Relaxed structures from a DFT study of ZnMe2 adsorbed on Si(100)-(2×1), with one OH and one H on each dimer, and every OH on the same side of the row

They can include metastable forms and reference structures, such as a clean host or a free molecule. Learned potentials proposed many of the starting structures, and made any amorphous part.

A slab (C2H30O4Si56Zn), relaxed in r2SCAN+rVV10 with the first 32 atoms held:
93
Lattice="10.8715 0 0 0 10.8715 0 0 0 32" pbc="T T F"
H 0.806 0.806 5.006
H 6.239 0.804 5
H 1.912 1.912 5.006
H 7.35 1.914 5
H 3.524 3.524 5.006
H 8.957 3.522 5
H 4.63 4.63 5.006
H 10.068 4.632 5
H 0.804 6.239 5
H 6.242 6.242 5.006
H 7.348 7.348 5.006
H 1.914 7.35 5
H 3.522 8.957 5
H 8.959 8.959 5.006
H 4.632 10.068 5
H 10.066 10.066 5.006
Si 0 0 5.928
Si 5.436 0 5.928
Si 2.718 2.718 5.928
Si 8.154 2.718 5.928
Si 0 5.436 5.928
Si 5.436 5.436 5.928
Si 2.718 8.154 5.928
Si 8.154 8.154 5.928
Si 4.077 1.359 7.287
Si 9.513 1.359 7.287
Si 1.359 4.077 7.287
Si 6.795 4.077 7.287
Si 4.077 6.795 7.287
Si 9.513 6.795 7.287
Si 1.359 9.513 7.287
Si 6.795 9.513 7.287
Si 8.13 0.021 8.644
Si 5.448 2.691 8.643
Si 10.851 2.742 8.646
Si 8.186 5.418 8.641
Si 2.693 5.457 8.644
Si 0.017 8.123 8.642
Si 5.414 8.18 8.643
Si 2.742 10.862 8.646
Si 1.368 1.376 9.934
Si 4.058 4.063 9.923
Si 6.809 6.804 9.913
Si 9.504 9.5 9.919
Si 6.787 1.355 10.077
Si 9.522 4.084 10.084
Si 1.351 6.786 10.082
Si 4.081 9.525 10.077
Si 5.472 5.399 11.191
Si 0.03 10.835 11.208
Si 2.7 2.74 11.297
Si 8.145 8.159 11.268
Si 5.434 0.004 11.496
Si 8.157 2.713 11.454
Si 0.01 5.428 11.51
Si 2.718 8.156 11.45
Si 9.598 1.262 12.639
Si 4.169 6.702 12.614
Si 4.003 1.435 12.749
Si 6.734 4.132 12.717
Si 9.445 6.865 12.737
Si 1.305 9.57 12.73
Si 1.412 4.019 12.842
Si 6.853 9.453 12.778
Si 7.647 5.931 13.93
Si 5.905 7.603 13.91
Si 10.365 8.668 13.933
Si 8.675 10.404 13.944
Si 2.212 0.496 13.953
Si 0.448 2.151 13.966
Si 4.941 3.23 13.951
Si 3.275 4.99 13.951
H 7.976 5.568 15.341
H 10.729 8.306 15.342
H 2.573 0.132 15.354
H 5.323 2.88 15.352
O 5.23 7.818 15.426
O 8.273 0.031 15.474
O 10.685 2.31 15.492
H 10.775 5.082 15.477
O 3.014 5.641 15.481
H 3.678 6.315 15.701
H 8.858 0.711 15.833
H 10.716 3.185 15.911
H 5.707 8.344 16.075
H 2.771 8.72 16.252
C 0.061 5.254 16.548
Zn 1.238 6.773 16.741
H 0.607 4.412 16.989
H 9.96 5.343 17.032
C 2.311 8.315 17.158
H 1.719 9.111 17.614
H 3.118 8.062 17.852

A slab (C2H30O4Si56Zn), relaxed in r2SCAN+rVV10 with the first 32 atoms held:
93
Lattice="10.8715 0 0 0 10.8715 0 0 0 32" pbc="T T F"
H 0.806 0.806 5.006
H 6.239 0.804 5
H 1.912 1.912 5.006
H 7.35 1.914 5
H 3.524 3.524 5.006
H 8.957 3.522 5
H 4.63 4.63 5.006
H 10.068 4.632 5
H 0.804 6.239 5
H 6.242 6.242 5.006
H 7.348 7.348 5.006
H 1.914 7.35 5
H 3.522 8.957 5
H 8.959 8.959 5.006
H 4.632 10.068 5
H 10.066 10.066 5.006
Si 0 0 5.928
Si 5.436 0 5.928
Si 2.718 2.718 5.928
Si 8.154 2.718 5.928
Si 0 5.436 5.928
Si 5.436 5.436 5.928
Si 2.718 8.154 5.928
Si 8.154 8.154 5.928
Si 4.077 1.359 7.287
Si 9.513 1.359 7.287
Si 1.359 4.077 7.287
Si 6.795 4.077 7.287
Si 4.077 6.795 7.287
Si 9.513 6.795 7.287
Si 1.359 9.513 7.287
Si 6.795 9.513 7.287
Si 8.133 0.025 8.643
Si 5.46 2.705 8.645
Si 10.847 2.739 8.643
Si 8.169 5.41 8.644
Si 2.697 5.462 8.645
Si 0.03 8.136 8.643
Si 5.412 8.173 8.644
Si 2.735 10.843 8.644
Si 1.348 1.349 9.919
Si 4.084 4.092 9.928
Si 6.78 6.783 9.926
Si 9.524 9.521 9.917
Si 6.799 1.368 10.076
Si 9.508 4.074 10.078
Si 1.369 6.803 10.083
Si 4.069 9.5 10.08
Si 2.737 2.695 11.208
Si 8.184 8.125 11.204
Si 10.869 0 11.267
Si 5.425 5.445 11.287
Si 5.435 10.869 11.448
Si 8.157 2.718 11.491
Si 0.005 5.436 11.458
Si 2.726 8.146 11.51
Si 6.88 9.425 12.64
Si 4.013 1.415 12.706
Si 1.435 3.986 12.66
Si 6.731 4.146 12.746
Si 9.456 6.858 12.72
Si 1.294 9.585 12.747
Si 9.574 1.292 12.767
Si 4.132 6.722 12.818
Si 2.22 0.521 13.938
Si 0.515 2.24 13.944
Si 4.94 3.191 13.933
Si 7.67 5.942 13.949
Si 5.986 7.681 13.937
Si 10.366 8.652 13.944
Si 8.621 10.332 13.928
Si 3.186 4.856 13.96
H 2.603 0.189 15.34
H 5.287 2.793 15.331
H 8.054 5.594 15.349
H 10.707 8.278 15.35
O 7.959 10.608 15.44
O 0.083 2.724 15.472
O 2.556 5.05 15.492
O 5.648 8.265 15.48
H 6.151 9.056 15.72
H 0.652 3.407 15.848
H 8.49 0.237 16.067
H 3.216 5.221 16.183
H 5.479 5.298 16.185
H 2.324 8.934 16.438
Zn 4.156 7.338 17.07
C 5.119 5.649 17.157
C 2.981 8.84 17.308
H 3.537 9.777 17.398
H 4.612 4.813 17.649
H 6.016 5.857 17.751
H 2.347 8.736 18.191

A slab (C2H30O4Si56Zn), relaxed in r2SCAN+rVV10 with the first 32 atoms held:
93
Lattice="10.8715 0 0 0 10.8715 0 0 0 32" pbc="T T F"
H 0.806 0.806 5.006
H 6.239 0.804 5
H 1.912 1.912 5.006
H 7.35 1.914 5
H 3.524 3.524 5.006
H 8.957 3.522 5
H 4.63 4.63 5.006
H 10.068 4.632 5
H 0.804 6.239 5
H 6.242 6.242 5.006
H 7.348 7.348 5.006
H 1.914 7.35 5
H 3.522 8.957 5
H 8.959 8.959 5.006
H 4.632 10.068 5
H 10.066 10.066 5.006
Si 0 0 5.928
Si 5.436 0 5.928
Si 2.718 2.718 5.928
Si 8.154 2.718 5.928
Si 0 5.436 5.928
Si 5.436 5.436 5.928
Si 2.718 8.154 5.928
Si 8.154 8.154 5.928
Si 4.077 1.359 7.287
Si 9.513 1.359 7.287
Si 1.359 4.077 7.287
Si 6.795 4.077 7.287
Si 4.077 6.795 7.287
Si 9.513 6.795 7.287
Si 1.359 9.513 7.287
Si 6.795 9.513 7.287
Si 8.129 0.022 8.643
Si 5.451 2.692 8.644
Si 10.851 2.744 8.645
Si 8.184 5.417 8.642
Si 2.694 5.455 8.644
Si 0.017 8.126 8.644
Si 5.415 8.179 8.643
Si 2.742 10.859 8.645
Si 1.366 1.374 9.928
Si 4.063 4.065 9.926
Si 6.806 6.803 9.916
Si 9.502 9.503 9.919
Si 6.79 1.357 10.079
Si 9.522 4.085 10.083
Si 1.351 6.783 10.08
Si 4.081 9.522 10.076
Si 5.466 5.407 11.204
Si 0.019 10.849 11.209
Si 2.707 2.728 11.287
Si 8.15 8.153 11.267
Si 2.717 8.151 11.449
Si 5.439 0 11.491
Si 8.159 2.719 11.459
Si 0.008 5.428 11.509
Si 4.163 6.707 12.64
Si 9.588 1.268 12.661
Si 4.012 1.428 12.746
Si 6.738 4.14 12.721
Si 9.447 6.867 12.746
Si 1.295 9.569 12.708
Si 1.415 4.005 12.816
Si 6.856 9.445 12.767
Si 2.22 0.475 13.935
Si 4.951 3.224 13.949
Si 3.269 4.964 13.937
Si 7.648 5.935 13.945
Si 5.903 7.614 13.927
Si 10.373 8.672 13.939
Si 8.669 10.392 13.945
Si 0.466 2.142 13.96
H 2.57 0.078 15.332
H 5.334 2.878 15.35
H 10.756 8.336 15.34
H 7.991 5.563 15.351
O 5.238 7.888 15.439
O 8.236 0.003 15.473
O 10.706 2.346 15.488
O 2.932 5.55 15.48
H 3.429 6.346 15.714
H 8.804 0.684 15.852
H 5.766 8.389 16.067
H 0.49 2.53 16.179
H 2.746 2.581 16.179
H 10.473 6.233 16.547
Zn 1.465 4.64 17.094
C 2.397 2.933 17.155
C 0.323 6.161 17.366
H 0.891 7.095 17.381
H 1.883 2.102 17.647
H 3.303 3.121 17.742
H 10.628 6.095 18.298
